Relaxed structures: P6222 NbSi2(10-11) on Immm Rb2PtS2(011)

3 cells of NbSi2(10-11) on 5 of Rb2PtS2(011), with [2-1-1-3] along [31-1]; the film is strained by +0.7% and −1.2% in the plane and +0.2% along its normal. The learned potential PET-MAD placed the film on the substrate, for up to three pairs of terminations. DFT then relaxed up to 6 Å on each side of the interface, with the rest of the substrate held and the rest of the film rigid, and the same atoms of each slab alone.

The strained slab of P6222 NbSi2(10-11) alone (36 Nb and 72 Si atoms), relaxed in r2SCAN+rVV10:
108
Lattice="-5.4622 -6.0955 0 12.7452 -6.0955 0 0 0 26.88" pbc="T T F"
Si -0.075 -7.12 6.712
Si 7.815 -5.088 6.712
Si -2.503 -3.059 6.712
Si 7.954 -9.738 6.832
Si 5.528 -5.673 6.832
Si 3.1 -1.609 6.832
Si 3.897 -8.008 7.488
Si 11.788 -5.975 7.488
Si 1.47 -3.944 7.488
Nb 6.453 -7.878 7.996
Nb -3.864 -5.846 7.996
Nb 4.026 -3.814 7.996
Si 0.799 -8.706 8.149
Si 8.689 -6.673 8.149
Si -1.629 -4.642 8.149
Nb 4.432 -10.491 8.495
Nb 2.005 -6.427 8.495
Nb -0.423 -2.363 8.495
Si 6.978 -10.357 9.138
Si 4.55 -6.293 9.138
Si 2.122 -2.229 9.138
Nb 9.186 -8.987 9.236
Nb -1.132 -6.955 9.236
Nb 6.758 -4.923 9.236
Si 2.681 -8.824 9.636
Si 10.57 -6.792 9.636
Si 0.253 -4.76 9.636
Si 5.142 -8.629 10.24
Si 2.714 -4.566 10.24
Si 0.287 -0.502 10.24
Si 7.309 -7.284 10.374
Si -3.008 -5.253 10.374
Si 4.882 -3.221 10.374
Si 0.759 -7.221 10.953
Si 8.649 -5.189 10.953
Si -1.669 -3.158 10.953
Nb 5.718 -11.126 11.478
Si 7.975 -9.8 11.47
Nb 3.291 -7.062 11.478
Si 5.548 -5.737 11.47
Nb 0.863 -2.998 11.478
Si 3.12 -1.673 11.47
Nb 9.244 -7.594 12.084
Nb -1.073 -5.562 12.084
Nb 6.817 -3.53 12.084
Si 3.883 -9.531 12.696
Nb 6.09 -8.125 12.663
Nb -4.228 -6.093 12.663
Si 1.455 -5.468 12.696
Nb 3.662 -4.061 12.663
Si -0.972 -1.404 12.696
Si -0.466 -7.963 13.2
Si 7.424 -5.931 13.2
Si -2.894 -3.899 13.2
Si 2.01 -7.779 13.804
Si 9.9 -5.747 13.804
Si -0.418 -3.716 13.804
Si 6.626 -10.505 13.868
Si 4.198 -6.441 13.868
Si 1.771 -2.378 13.868
Si 7.949 -8.385 14.481
Si -2.368 -6.353 14.481
Si 5.522 -4.321 14.481
Si 4.865 -8.927 14.965
Nb 10.502 -8.215 14.977
Nb 0.185 -6.183 14.977
Si 2.437 -4.863 14.965
Nb 8.074 -4.151 14.977
Si 0.01 -0.8 14.965
Nb 6.132 -6.723 15.564
Nb -4.186 -4.691 15.564
Nb 3.704 -2.659 15.564
Si 0.777 -8.655 16.197
Nb 2.986 -7.238 16.166
Si 8.666 -6.623 16.197
Nb 10.876 -5.206 16.166
Si -1.651 -4.591 16.197
Nb 0.559 -3.174 16.166
Si 6.716 -9.12 16.704
Si 4.288 -5.056 16.704
Si 1.861 -0.992 16.704
Si 3.489 -9.624 17.34
Si 9.195 -8.945 17.272
Si 11.379 -7.592 17.34
Si -1.122 -6.914 17.272
Si 1.061 -5.56 17.34
Si 6.768 -4.882 17.272
Si 7.248 -11.571 18.068
Si 4.82 -7.507 18.068
Si 2.393 -3.443 18.068
Nb 7.384 -7.318 18.451
Nb -2.934 -5.286 18.451
Nb 4.956 -3.254 18.451
Si 1.702 -8.053 18.593
Si 9.591 -6.021 18.593
Si -0.726 -3.99 18.593
Nb 5.413 -9.914 19.043
Nb 2.985 -5.85 19.043
Nb 0.558 -1.787 19.043
Nb 10.174 -8.422 19.532
Nb -0.144 -6.39 19.532
Nb 7.746 -4.358 19.532
Si 7.945 -9.684 19.581
Si 5.517 -5.62 19.581
Si 3.09 -1.556 19.581
Si 3.581 -8.262 20.099
Si 11.471 -6.231 20.099
Si 1.154 -4.199 20.099
